Relaxed structures from a DFT study of these cases:
- a 2-atom Mo cluster on bare monoclinic HfO2(-111)
- a single Mo adatom on bare monoclinic HfO2(-111)
- a 3-atom Mo cluster on bare monoclinic HfO2(-111)
- a 4-atom Mo cluster on bare monoclinic HfO2(-111)
- a 5-atom Mo cluster on bare monoclinic HfO2(-111)
- a 6-atom Mo cluster on bare monoclinic HfO2(-111)

They can include metastable forms and reference structures, such as a clean host or a free molecule. Learned potentials proposed many of the starting structures, and made any amorphous part.

A slab (Hf36MoO72, net moment 4 μB), relaxed in r2SCAN+rVV10 with the first 36 atoms held:
109
Lattice="11.8704 0 0 -4.9449 11.0328 0 0 0 27.3" pbc="T T F"
O 7.924 3.174 2
O 2.319 6.852 2
O -3.286 10.529 2
O 10.59 0.416 2.448
O 4.985 4.093 2.448
O -0.62 7.771 2.448
O 4.385 0.5 2.553
O -1.22 4.177 2.553
O 5.045 7.855 2.553
O 8.164 0.628 2.949
Hf 9.442 2.306 2.904
O 2.559 4.306 2.949
Hf 3.837 5.984 2.904
O -3.046 7.983 2.949
Hf -1.768 9.662 2.904
O 1.771 1.988 3.136
O 8.036 5.665 3.136
O 2.431 9.343 3.136
Hf 3.79 2.556 3.16
Hf -1.815 6.234 3.16
Hf 4.451 9.911 3.16
Hf 6.25 0.095 3.445
Hf 0.579 0.316 3.425
Hf 0.645 3.772 3.445
Hf 6.844 3.994 3.425
Hf 6.91 7.45 3.445
Hf 1.239 7.671 3.425
O 5.826 2.098 3.943
O 0.221 5.776 3.943
O 6.486 9.454 3.943
O -0.571 2.208 4.154
O 5.695 5.886 4.154
O 0.09 9.564 4.154
O 8.513 3.06 4.492
O 2.908 6.738 4.492
O -2.697 10.416 4.492
O 3.728 2.882 5.125
O -1.872 6.559 5.136
O 4.392 10.247 5.132
O 6.629 0.155 5.496
O 1.027 3.863 5.494
O 7.297 7.529 5.502
O 0.228 0.261 5.733
O 6.491 3.946 5.729
O 0.892 7.619 5.73
Hf 5.501 2.023 6.041
Hf -0.127 5.696 6.035
Hf 6.139 9.383 6.033
O -1.392 4.107 6.226
O 4.88 7.785 6.213
O 4.228 0.424 6.257
Hf -0.279 2.243 6.272
Hf 5.982 5.912 6.277
Hf 0.367 9.586 6.278
Hf 8.524 3.512 6.525
Hf 2.937 7.208 6.481
O -1.585 9.021 6.542
Hf -2.676 10.887 6.489
O 9.66 1.672 6.574
O 4.027 5.365 6.557
Hf 8.369 0.11 6.747
Hf 2.767 3.76 6.733
Hf -2.84 7.423 6.749
O 1.771 1.835 7.037
O 8.028 5.502 7.061
O 2.426 9.193 7.063
O 7.228 1.913 7.243
O 1.615 5.605 7.282
O -3.992 9.269 7.284
O 4.518 2.955 7.601
O 5.18 10.249 7.64
O -1.069 6.591 7.652
O -0.233 2.736 8.275
O 5.992 6.347 8.301
O 0.354 9.896 8.323
O 3.2 7.269 8.617
O -2.378 10.906 8.612
O 8.798 3.551 8.673
O 2.436 3.681 8.833
O -3.179 7.341 8.842
O 3.082 11.019 8.828
Hf 2.003 5.687 9.337
Hf 2.124 9.086 9.267
Hf -3.613 9.338 9.334
Hf 1.395 1.792 9.352
Hf 7.673 5.417 9.355
O 5.58 1.393 9.496
Hf 7.606 1.951 9.482
O 0.24 0.1 9.635
Hf 4.461 3.194 9.578
Hf -1.136 6.898 9.626
Hf 5.136 10.58 9.608
O 6.46 3.744 9.706
O 0.091 5.159 9.8
O 0.904 7.488 9.756
O 6.356 8.813 9.838
Hf -0.611 10.837 9.802
Hf -1.19 3.467 9.856
Hf 5.087 7.121 9.893
O 9.625 1.563 10.133
O 3.86 5.3 10.22
O -1.741 8.958 10.241
O 3.258 1.668 10.334
O -2.328 5.365 10.332
O 3.918 9.032 10.335
O 0.347 2.624 10.774
O 6.602 6.264 10.787
O 1.057 10.078 10.824
Mo 6.8 0.464 11.974

A slab (Hf36MoO72, net moment 2 μB), relaxed in r2SCAN+rVV10 with the first 36 atoms held:
109
Lattice="11.8704 0 0 -4.9449 11.0328 0 0 0 27.3" pbc="T T F"
O 7.924 3.174 2
O 2.319 6.852 2
O -3.286 10.529 2
O 10.59 0.416 2.448
O 4.985 4.093 2.448
O -0.62 7.771 2.448
O 4.385 0.5 2.553
O -1.22 4.177 2.553
O 5.045 7.855 2.553
O 8.164 0.628 2.949
Hf 9.442 2.306 2.904
O 2.559 4.306 2.949
Hf 3.837 5.984 2.904
O -3.046 7.983 2.949
Hf -1.768 9.662 2.904
O 1.771 1.988 3.136
O 8.036 5.665 3.136
O 2.431 9.343 3.136
Hf 3.79 2.556 3.16
Hf -1.815 6.234 3.16
Hf 4.451 9.911 3.16
Hf 6.25 0.095 3.445
Hf 0.579 0.316 3.425
Hf 0.645 3.772 3.445
Hf 6.844 3.994 3.425
Hf 6.91 7.45 3.445
Hf 1.239 7.671 3.425
O 5.826 2.098 3.943
O 0.221 5.776 3.943
O 6.486 9.454 3.943
O -0.571 2.208 4.154
O 5.695 5.886 4.154
O 0.09 9.564 4.154
O 8.513 3.06 4.492
O 2.908 6.738 4.492
O -2.697 10.416 4.492
O 3.738 2.914 5.121
O -1.86 6.584 5.126
O 4.396 10.261 5.139
O 6.643 0.177 5.502
O 1.032 3.859 5.499
O 7.301 7.54 5.495
O 0.226 0.265 5.737
O 6.492 3.949 5.738
O 0.891 7.628 5.731
Hf -0.114 5.699 6.028
Hf 6.141 9.389 6.032
Hf 5.485 2.03 6.053
O 4.21 0.424 6.155
O -1.392 4.11 6.187
O 4.876 7.786 6.17
Hf -0.286 2.251 6.279
Hf 5.975 5.925 6.277
Hf 0.379 9.61 6.272
Hf 8.532 3.51 6.485
Hf 2.937 7.229 6.49
Hf -2.668 10.904 6.499
O 9.647 1.671 6.582
O 4.052 5.356 6.613
O -1.56 9.034 6.593
Hf 2.783 3.744 6.744
Hf -2.827 7.454 6.719
Hf 8.362 0.093 6.77
O 1.744 1.842 7.048
O 8.047 5.515 7.024
O 2.417 9.202 7.058
O 7.226 1.928 7.28
O 1.628 5.616 7.262
O -3.991 9.274 7.279
O 4.449 2.812 7.625
O -1.088 6.562 7.635
O 5.173 10.221 7.665
O -0.263 2.749 8.291
O 6.074 6.494 8.281
O 0.423 10.162 8.275
O 8.857 3.611 8.616
O 3.277 7.271 8.603
O -2.382 10.923 8.608
O 2.389 3.7 8.849
O -3.162 7.359 8.821
O 8.04 0.025 8.872
Hf 7.817 5.436 9.206
Hf 1.39 1.775 9.335
O 6.354 3.874 9.257
Hf 1.992 5.711 9.31
Hf 2.087 9.185 9.342
Hf -3.594 9.357 9.33
Hf 7.645 2.063 9.419
O 0.221 0.088 9.623
Hf -1.106 6.941 9.598
O 0.898 7.508 9.56
Hf 5.137 10.577 9.631
Hf 4.359 3.221 9.662
Hf 5.045 7.137 9.832
Hf -1.177 3.481 9.904
O 0.113 5.187 9.879
O 6.406 8.759 9.949
Hf -0.518 10.862 9.876
O 5.72 1.552 9.967
O 9.582 1.57 10.162
O 3.813 5.372 10.239
O -1.72 8.976 10.213
O 3.224 1.634 10.332
O -2.29 5.421 10.298
O 3.947 9.019 10.322
O 0.344 2.604 10.783
O 6.553 5.969 10.823
O 0.991 9.967 10.774
Mo 6.409 4.009 11.311

A slab (Hf36MoO72, net moment 4 μB), relaxed in r2SCAN+rVV10 with the first 36 atoms held:
109
Lattice="11.8704 0 0 -4.9449 11.0328 0 0 0 27.3" pbc="T T F"
O 7.924 3.174 2
O 2.319 6.852 2
O -3.286 10.529 2
O 10.59 0.416 2.448
O 4.985 4.093 2.448
O -0.62 7.771 2.448
O 4.385 0.5 2.553
O -1.22 4.177 2.553
O 5.045 7.855 2.553
O 8.164 0.628 2.949
Hf 9.442 2.306 2.904
O 2.559 4.306 2.949
Hf 3.837 5.984 2.904
O -3.046 7.983 2.949
Hf -1.768 9.662 2.904
O 1.771 1.988 3.136
O 8.036 5.665 3.136
O 2.431 9.343 3.136
Hf 3.79 2.556 3.16
Hf -1.815 6.234 3.16
Hf 4.451 9.911 3.16
Hf 6.25 0.095 3.445
Hf 0.579 0.316 3.425
Hf 0.645 3.772 3.445
Hf 6.844 3.994 3.425
Hf 6.91 7.45 3.445
Hf 1.239 7.671 3.425
O 5.826 2.098 3.943
O 0.221 5.776 3.943
O 6.486 9.454 3.943
O -0.571 2.208 4.154
O 5.695 5.886 4.154
O 0.09 9.564 4.154
O 8.513 3.06 4.492
O 2.908 6.738 4.492
O -2.697 10.416 4.492
O 3.74 2.891 5.13
O -1.872 6.555 5.132
O 4.395 10.242 5.13
O 6.633 0.179 5.499
O 1.025 3.856 5.504
O 7.293 7.535 5.498
O 0.23 0.265 5.738
O 6.493 3.938 5.734
O 0.886 7.614 5.73
Hf 5.486 2.025 6.033
Hf -0.119 5.702 6.034
Hf 6.144 9.384 6.032
O 4.223 0.427 6.211
O -1.382 4.104 6.248
O 4.879 7.785 6.21
Hf -0.292 2.241 6.312
Hf 5.978 5.916 6.274
Hf 0.373 9.591 6.274
Hf 8.538 3.532 6.505
Hf 2.934 7.214 6.498
Hf -2.669 10.885 6.485
O 9.629 1.672 6.568
O 4.033 5.349 6.567
O -1.577 9.027 6.559
Hf 8.369 0.073 6.74
Hf 2.77 3.757 6.738
Hf -2.842 7.43 6.74
O 1.782 1.834 7.034
O 8.02 5.512 7.046
O 2.415 9.187 7.038
O 7.222 1.921 7.279
O 1.618 5.597 7.275
O -3.991 9.28 7.273
O 4.519 2.89 7.642
O -1.081 6.594 7.635
O 5.177 10.254 7.639
O -0.265 2.602 8.335
O 5.987 6.368 8.287
O 0.382 10.033 8.29
O 3.204 7.242 8.625
O -2.413 10.934 8.618
O 8.804 3.569 8.651
O 2.425 3.667 8.826
O -3.189 7.363 8.819
O 3.063 11.01 8.819
Hf 1.431 1.732 9.285
Hf 7.603 1.986 9.334
Hf 7.648 5.461 9.348
Hf 1.993 5.671 9.33
Hf -3.619 9.354 9.33
Hf 2.061 9.127 9.352
Hf 4.46 3.213 9.616
Hf -1.148 6.912 9.606
Hf 5.113 10.572 9.613
O 0.224 0.098 9.711
O 6.476 3.777 9.662
O 0.879 7.45 9.678
O 5.687 1.454 9.805
O 0.072 5.131 9.798
O 6.34 8.808 9.791
Hf -1.263 3.539 9.919
Hf 5.059 7.143 9.873
Hf -0.532 10.814 9.877
O 9.47 1.542 10.18
O 3.852 5.269 10.226
O -1.75 8.96 10.221
O 3.276 1.666 10.314
O -2.355 5.405 10.294
O 3.922 9.032 10.329
O 0.46 2.6 10.825
O 6.579 6.288 10.78
O 0.985 9.959 10.782
Mo -0.413 2.795 12.568

A slab (Hf36MoO72, net moment 4 μB), relaxed in r2SCAN+rVV10 with the first 36 atoms held:
109
Lattice="11.8704 0 0 -4.9449 11.0328 0 0 0 27.3" pbc="T T F"
O 7.924 3.174 2
O 2.319 6.852 2
O -3.286 10.529 2
O 10.59 0.416 2.448
O 4.985 4.093 2.448
O -0.62 7.771 2.448
O 4.385 0.5 2.553
O -1.22 4.177 2.553
O 5.045 7.855 2.553
O 8.164 0.628 2.949
Hf 9.442 2.306 2.904
O 2.559 4.306 2.949
Hf 3.837 5.984 2.904
O -3.046 7.983 2.949
Hf -1.768 9.662 2.904
O 1.771 1.988 3.136
O 8.036 5.665 3.136
O 2.431 9.343 3.136
Hf 3.79 2.556 3.16
Hf -1.815 6.234 3.16
Hf 4.451 9.911 3.16
Hf 6.25 0.095 3.445
Hf 0.579 0.316 3.425
Hf 0.645 3.772 3.445
Hf 6.844 3.994 3.425
Hf 6.91 7.45 3.445
Hf 1.239 7.671 3.425
O 5.826 2.098 3.943
O 0.221 5.776 3.943
O 6.486 9.454 3.943
O -0.571 2.208 4.154
O 5.695 5.886 4.154
O 0.09 9.564 4.154
O 8.513 3.06 4.492
O 2.908 6.738 4.492
O -2.697 10.416 4.492
O 3.729 2.886 5.125
O -1.87 6.561 5.136
O 4.394 10.251 5.132
O 6.63 0.155 5.496
O 1.028 3.863 5.495
O 7.298 7.529 5.502
O 0.228 0.262 5.732
O 6.492 3.948 5.728
O 0.893 7.621 5.73
Hf 5.502 2.023 6.04
Hf -0.126 5.695 6.035
Hf 6.14 9.383 6.033
O -1.393 4.108 6.22
O 4.879 7.786 6.207
O 4.227 0.426 6.251
Hf -0.278 2.244 6.272
Hf 5.982 5.913 6.277
Hf 0.368 9.587 6.277
Hf 8.525 3.513 6.525
Hf 2.938 7.21 6.481
O -1.583 9.021 6.545
Hf -2.675 10.888 6.489
O 9.662 1.672 6.579
O 4.03 5.365 6.562
Hf 8.369 0.112 6.746
Hf 2.767 3.761 6.732
Hf -2.839 7.425 6.748
O 1.772 1.835 7.037
O 8.029 5.502 7.062
O 2.428 9.193 7.064
O 7.228 1.915 7.241
O 1.616 5.606 7.282
O -3.992 9.271 7.283
O 4.517 2.949 7.603
O 5.178 10.244 7.64
O -1.07 6.588 7.652
O -0.229 2.748 8.273
O 5.997 6.36 8.298
O 0.357 9.905 8.321
O 3.205 7.269 8.616
O -2.373 10.905 8.61
O 8.806 3.553 8.671
O 2.438 3.684 8.831
O -3.176 7.344 8.84
O 3.084 11.024 8.828
Hf 2.006 5.689 9.337
Hf 2.128 9.089 9.267
Hf -3.611 9.339 9.334
Hf 1.399 1.795 9.35
Hf 7.678 5.42 9.353
O 5.586 1.395 9.514
Hf 7.613 1.953 9.483
O 0.241 0.103 9.62
Hf 4.464 3.198 9.577
Hf -1.133 6.901 9.625
Hf 5.139 10.582 9.608
O 6.462 3.75 9.69
O 0.905 7.492 9.746
O 0.097 5.163 9.81
Hf -0.611 10.836 9.802
Hf -1.186 3.471 9.855
Hf 5.092 7.125 9.892
O 6.362 8.818 9.852
O 9.629 1.564 10.136
O 3.864 5.301 10.219
O -1.739 8.958 10.242
O 3.259 1.671 10.33
O -2.325 5.367 10.329
O 3.922 9.034 10.331
O 0.348 2.622 10.773
O 6.604 6.262 10.785
O 1.06 10.077 10.824
Mo 6.754 0.494 11.968

A slab (Hf36MoO72), relaxed in r2SCAN+rVV10 with the first 36 atoms held:
109
Lattice="11.8704 0 0 -4.9449 11.0328 0 0 0 27.3" pbc="T T F"
O 7.924 3.174 2
O 2.319 6.852 2
O -3.286 10.529 2
O 10.59 0.416 2.448
O 4.985 4.093 2.448
O -0.62 7.771 2.448
O 4.385 0.5 2.553
O -1.22 4.177 2.553
O 5.045 7.855 2.553
O 8.164 0.628 2.949
Hf 9.442 2.306 2.904
O 2.559 4.306 2.949
Hf 3.837 5.984 2.904
O -3.046 7.983 2.949
Hf -1.768 9.662 2.904
O 1.771 1.988 3.136
O 8.036 5.665 3.136
O 2.431 9.343 3.136
Hf 3.79 2.556 3.16
Hf -1.815 6.234 3.16
Hf 4.451 9.911 3.16
Hf 6.25 0.095 3.445
Hf 0.579 0.316 3.425
Hf 0.645 3.772 3.445
Hf 6.844 3.994 3.425
Hf 6.91 7.45 3.445
Hf 1.239 7.671 3.425
O 5.826 2.098 3.943
O 0.221 5.776 3.943
O 6.486 9.454 3.943
O -0.571 2.208 4.154
O 5.695 5.886 4.154
O 0.09 9.564 4.154
O 8.513 3.06 4.492
O 2.908 6.738 4.492
O -2.697 10.416 4.492
O 3.73 2.92 5.13
O -1.871 6.579 5.129
O 4.407 10.253 5.129
O 6.639 0.172 5.496
O 1.041 3.85 5.497
O 7.294 7.532 5.495
O 0.239 0.274 5.744
O 6.503 3.952 5.726
O 0.879 7.617 5.734
Hf 5.47 2.038 6.028
Hf -0.105 5.694 6.045
Hf 6.146 9.373 6.032
O 4.213 0.43 6.171
O -1.388 4.104 6.174
O 4.861 7.792 6.216
Hf -0.272 2.251 6.279
Hf 5.978 5.923 6.269
Hf 0.372 9.597 6.272
Hf 8.55 3.531 6.481
Hf 2.905 7.188 6.506
Hf -2.667 10.91 6.503
O 9.657 1.667 6.6
O 4.05 5.365 6.588
O -1.568 9.03 6.586
Hf 8.37 0.074 6.725
Hf -2.836 7.44 6.734
Hf 2.774 3.786 6.789
O 2.421 9.179 7.046
O 1.772 1.864 7.082
O 8.048 5.501 7.056
O 7.23 1.927 7.252
O 1.609 5.591 7.282
O -3.995 9.274 7.275
O 4.509 2.881 7.618
O -1.124 6.55 7.641
O 5.182 10.219 7.653
O 6.104 6.474 8.245
O -0.239 2.788 8.279
O 0.408 10.114 8.277
O 8.848 3.593 8.611
O -2.36 10.915 8.598
O 3.204 7.219 8.667
O 8.034 0.025 8.795
O -3.2 7.37 8.847
O 2.509 3.751 8.932
Hf 7.622 1.992 9.299
Hf 7.678 5.412 9.259
Hf 2.043 9.16 9.334
Hf -3.593 9.385 9.321
Hf 1.429 1.822 9.354
O 0.229 0.169 9.535
O 6.514 3.753 9.501
Hf 1.96 5.711 9.527
Hf 4.512 3.101 9.647
Hf -1.181 6.919 9.606
O 0.821 7.501 9.555
Hf 5.143 10.667 9.602
Hf 5.022 7.392 9.687
O 0.019 5.184 9.837
O 5.75 1.429 9.892
Hf -1.189 3.497 9.868
Hf -0.546 10.799 9.888
O 6.424 8.91 10.003
O 9.486 1.615 10.208
O -1.743 8.97 10.23
O 3.265 1.594 10.341
O 9.453 5.385 10.334
O 3.926 9.149 10.253
O 0.321 2.617 10.77
O 6.322 6.069 10.815
O 0.981 9.927 10.782
Mo 4.554 5.437 11.368
O 2.728 5.561 11.4

A slab (Hf36MoO72, net moment 4 μB), relaxed in PBEsol with the first 36 atoms held:
109
Lattice="11.8704 0 0 -4.9449 11.0328 0 0 0 27.3" pbc="T T F"
O 7.924 3.174 2
O 2.319 6.852 2
O -3.286 10.529 2
O 10.59 0.416 2.448
O 4.985 4.093 2.448
O -0.62 7.771 2.448
O 4.385 0.5 2.553
O -1.22 4.177 2.553
O 5.045 7.855 2.553
O 8.164 0.628 2.949
Hf 9.442 2.306 2.904
O 2.559 4.306 2.949
Hf 3.837 5.984 2.904
O -3.046 7.983 2.949
Hf -1.768 9.662 2.904
O 1.771 1.988 3.136
O 8.036 5.665 3.136
O 2.431 9.343 3.136
Hf 3.79 2.556 3.16
Hf -1.815 6.234 3.16
Hf 4.451 9.911 3.16
Hf 6.25 0.095 3.445
Hf 0.579 0.316 3.425
Hf 0.645 3.772 3.445
Hf 6.844 3.994 3.425
Hf 6.91 7.45 3.445
Hf 1.239 7.671 3.425
O 5.826 2.098 3.943
O 0.221 5.776 3.943
O 6.486 9.454 3.943
O -0.571 2.208 4.154
O 5.695 5.886 4.154
O 0.09 9.564 4.154
O 8.513 3.06 4.492
O 2.908 6.738 4.492
O -2.697 10.416 4.492
O 3.73 2.886 5.125
O -1.871 6.561 5.135
O 4.393 10.249 5.13
O 6.628 0.158 5.495
O 1.027 3.864 5.493
O 7.296 7.53 5.5
O 0.23 0.261 5.727
O 6.492 3.945 5.726
O 0.895 7.62 5.727
Hf 5.498 2.017 6.033
Hf -0.13 5.691 6.028
Hf 6.136 9.378 6.027
O 4.221 0.423 6.242
O -1.396 4.106 6.211
O 4.874 7.783 6.2
Hf -0.277 2.247 6.268
Hf 5.985 5.915 6.273
Hf 0.37 9.59 6.279
Hf 8.52 3.513 6.523
Hf 2.932 7.207 6.481
O -1.583 9.022 6.548
Hf -2.681 10.886 6.487
O 9.662 1.674 6.58
O 4.032 5.364 6.568
Hf 8.372 0.114 6.745
Hf 2.768 3.762 6.737
Hf -2.839 7.428 6.749
O 1.764 1.835 7.039
O 8.023 5.502 7.06
O 2.425 9.192 7.064
O 7.226 1.913 7.241
O 1.615 5.603 7.279
O -3.992 9.268 7.28
O 4.513 2.932 7.604
O -1.073 6.583 7.646
O 5.178 10.243 7.634
O -0.231 2.76 8.268
O 6.004 6.379 8.29
O 0.361 9.925 8.317
O 3.199 7.269 8.613
O -2.383 10.908 8.61
O 8.812 3.558 8.666
O 2.438 3.687 8.83
O -3.176 7.344 8.836
O 3.089 11.024 8.82
Hf 1.393 1.794 9.34
Hf 7.677 5.418 9.343
Hf 2.007 5.692 9.332
Hf 2.129 9.089 9.26
Hf -3.614 9.339 9.328
Hf 7.63 1.952 9.469
O 0.234 0.104 9.607
O 5.597 1.39 9.557
Hf 4.462 3.2 9.576
Hf -1.135 6.901 9.616
Hf 5.135 10.58 9.603
O 6.463 3.75 9.664
O 0.901 7.497 9.738
O 0.098 5.169 9.823
Hf -0.63 10.833 9.804
Hf -1.186 3.475 9.852
Hf 5.094 7.124 9.885
O 6.366 8.822 9.869
O 9.618 1.563 10.143
O 3.866 5.3 10.209
O -1.741 8.958 10.233
O 3.254 1.672 10.312
O -2.325 5.369 10.319
O 3.929 9.027 10.31
O 0.341 2.615 10.766
O 6.599 6.251 10.778
O 1.071 10.077 10.823
Mo 6.554 0.619 11.851

A slab (Hf36MoO72, net moment 4 μB), relaxed in rev-vdW-DF2 with the first 36 atoms held:
109
Lattice="11.8704 0 0 -4.9449 11.0328 0 0 0 27.3" pbc="T T F"
O 7.924 3.174 2
O 2.319 6.852 2
O -3.286 10.529 2
O 10.59 0.416 2.448
O 4.985 4.093 2.448
O -0.62 7.771 2.448
O 4.385 0.5 2.553
O -1.22 4.177 2.553
O 5.045 7.855 2.553
O 8.164 0.628 2.949
Hf 9.442 2.306 2.904
O 2.559 4.306 2.949
Hf 3.837 5.984 2.904
O -3.046 7.983 2.949
Hf -1.768 9.662 2.904
O 1.771 1.988 3.136
O 8.036 5.665 3.136
O 2.431 9.343 3.136
Hf 3.79 2.556 3.16
Hf -1.815 6.234 3.16
Hf 4.451 9.911 3.16
Hf 6.25 0.095 3.445
Hf 0.579 0.316 3.425
Hf 0.645 3.772 3.445
Hf 6.844 3.994 3.425
Hf 6.91 7.45 3.445
Hf 1.239 7.671 3.425
O 5.826 2.098 3.943
O 0.221 5.776 3.943
O 6.486 9.454 3.943
O -0.571 2.208 4.154
O 5.695 5.886 4.154
O 0.09 9.564 4.154
O 8.513 3.06 4.492
O 2.908 6.738 4.492
O -2.697 10.416 4.492
O 3.724 2.885 5.139
O 4.389 10.249 5.146
O -1.877 6.559 5.15
O 6.632 0.158 5.509
O 1.029 3.866 5.507
O 7.3 7.531 5.515
O 0.226 0.258 5.749
O 6.49 3.944 5.745
O 0.89 7.617 5.747
Hf 6.137 9.382 6.049
Hf 5.499 2.021 6.055
Hf -0.13 5.694 6.051
O -1.398 4.104 6.242
O 4.874 7.782 6.228
O 4.221 0.422 6.271
Hf -0.276 2.246 6.294
Hf 5.984 5.915 6.299
Hf 0.369 9.589 6.301
Hf 8.517 3.505 6.546
Hf 2.929 7.202 6.501
Hf -2.683 10.88 6.51
O 9.66 1.667 6.6
O 4.028 5.361 6.58
O -1.585 9.015 6.564
Hf 8.368 0.104 6.776
Hf 2.765 3.754 6.762
Hf -2.841 7.417 6.78
O 1.766 1.831 7.067
O 8.023 5.497 7.093
O 2.422 9.189 7.092
O 7.22 1.907 7.281
O 1.608 5.598 7.318
O -3.999 9.261 7.321
O 4.52 2.945 7.638
O -1.068 6.578 7.691
O 5.179 10.235 7.678
O -0.241 2.736 8.316
O 5.987 6.349 8.341
O 0.346 9.892 8.364
O -2.376 10.901 8.647
O 8.799 3.542 8.709
O 3.202 7.263 8.65
O 2.435 3.675 8.874
O -3.18 7.332 8.884
O 3.082 11.013 8.869
Hf 2.123 9.08 9.315
Hf 1.393 1.788 9.402
Hf 7.671 5.409 9.405
Hf 2.001 5.683 9.385
Hf -3.615 9.331 9.383
O 5.577 1.381 9.543
Hf 7.605 1.94 9.537
Hf 4.456 3.187 9.627
O 0.233 0.096 9.674
Hf -1.14 6.89 9.678
Hf 5.131 10.57 9.661
O 6.458 3.739 9.761
O 0.899 7.487 9.814
Hf -1.198 3.458 9.914
O 0.09 5.151 9.866
O 6.358 8.806 9.913
Hf -0.622 10.824 9.864
Hf 5.082 7.111 9.951
O 9.613 1.554 10.212
O 3.851 5.293 10.288
O -1.75 8.95 10.311
O 3.252 1.661 10.398
O -2.334 5.355 10.397
O 3.914 9.018 10.396
O 0.345 2.611 10.838
O 6.602 6.25 10.851
O 1.067 10.071 10.89
Mo 6.737 0.492 12.025

A slab (Hf36Mo2O72), relaxed in r2SCAN+rVV10 with the first 36 atoms held:
110
Lattice="11.8704 0 0 -4.9449 11.0328 0 0 0 27.3" pbc="T T F"
O 7.924 3.174 2
O 2.319 6.852 2
O -3.286 10.529 2
O 10.59 0.416 2.448
O 4.985 4.093 2.448
O -0.62 7.771 2.448
O 4.385 0.5 2.553
O -1.22 4.177 2.553
O 5.045 7.855 2.553
O 8.164 0.628 2.949
Hf 9.442 2.306 2.904
O 2.559 4.306 2.949
Hf 3.837 5.984 2.904
O -3.046 7.983 2.949
Hf -1.768 9.662 2.904
O 1.771 1.988 3.136
O 8.036 5.665 3.136
O 2.431 9.343 3.136
Hf 3.79 2.556 3.16
Hf -1.815 6.234 3.16
Hf 4.451 9.911 3.16
Hf 6.25 0.095 3.445
Hf 0.579 0.316 3.425
Hf 0.645 3.772 3.445
Hf 6.844 3.994 3.425
Hf 6.91 7.45 3.445
Hf 1.239 7.671 3.425
O 5.826 2.098 3.943
O 0.221 5.776 3.943
O 6.486 9.454 3.943
O -0.571 2.208 4.154
O 5.695 5.886 4.154
O 0.09 9.564 4.154
O 8.513 3.06 4.492
O 2.908 6.738 4.492
O -2.697 10.416 4.492
O 3.741 2.901 5.13
O -1.873 6.577 5.136
O 4.405 10.267 5.119
O 6.633 0.186 5.496
O 1.033 3.861 5.495
O 7.304 7.535 5.501
O 0.22 0.263 5.735
O 6.497 3.95 5.733
O 0.887 7.618 5.737
Hf 5.483 2.025 6.03
Hf -0.128 5.707 6.027
Hf 6.16 9.377 6.039
O 4.221 0.429 6.209
O -1.395 4.106 6.172
O 4.872 7.781 6.156
Hf -0.291 2.238 6.267
Hf 5.982 5.927 6.272
Hf 0.373 9.597 6.29
Hf 8.542 3.552 6.498
Hf 2.938 7.226 6.492
Hf -2.674 10.87 6.505
O 9.651 1.671 6.608
O 4.045 5.351 6.595
O -1.564 9.02 6.561
Hf 8.367 0.076 6.72
Hf 2.768 3.768 6.729
Hf -2.846 7.458 6.771
O 1.767 1.834 7.024
O 2.425 9.198 7.028
O 8.026 5.523 7.065
O 7.219 1.936 7.273
O 1.614 5.601 7.279
O -3.982 9.288 7.287
O 4.512 2.881 7.648
O 5.101 10.164 7.615
O -1.091 6.545 7.654
O -0.227 2.801 8.266
O 6.025 6.478 8.27
O 0.386 10.007 8.308
O 8.854 3.569 8.62
O 3.225 7.25 8.611
O -2.297 10.934 8.624
O 8.019 0.028 8.82
O 2.442 3.686 8.821
O -3.157 7.41 8.86
Hf 1.427 1.761 9.243
O 0.123 0.17 9.254
Hf 7.624 2.032 9.311
Hf 7.691 5.511 9.341
Hf 2.016 5.686 9.324
Hf 2.065 9.129 9.329
Hf -3.594 9.449 9.453
Hf 4.479 3.303 9.602
O 6.489 3.841 9.572
Hf -1.117 6.847 9.624
Hf 5.1 10.601 9.562
O 0.895 7.447 9.676
O 5.698 1.548 9.872
Hf -1.169 3.445 9.872
O 0.125 5.113 9.892
Hf 5.092 7.205 9.861
O 6.366 8.9 9.881
Hf -0.459 10.932 9.927
O 9.477 1.609 10.219
O 3.889 5.3 10.214
O -2.326 5.333 10.328
O 3.93 9.043 10.301
O 3.253 1.804 10.439
O -1.706 8.784 10.355
O 0.337 2.478 10.783
O 6.599 6.312 10.766
O 1.068 10.001 10.777
Mo 2.078 0.552 11.815
Mo -1.914 9.814 12.157
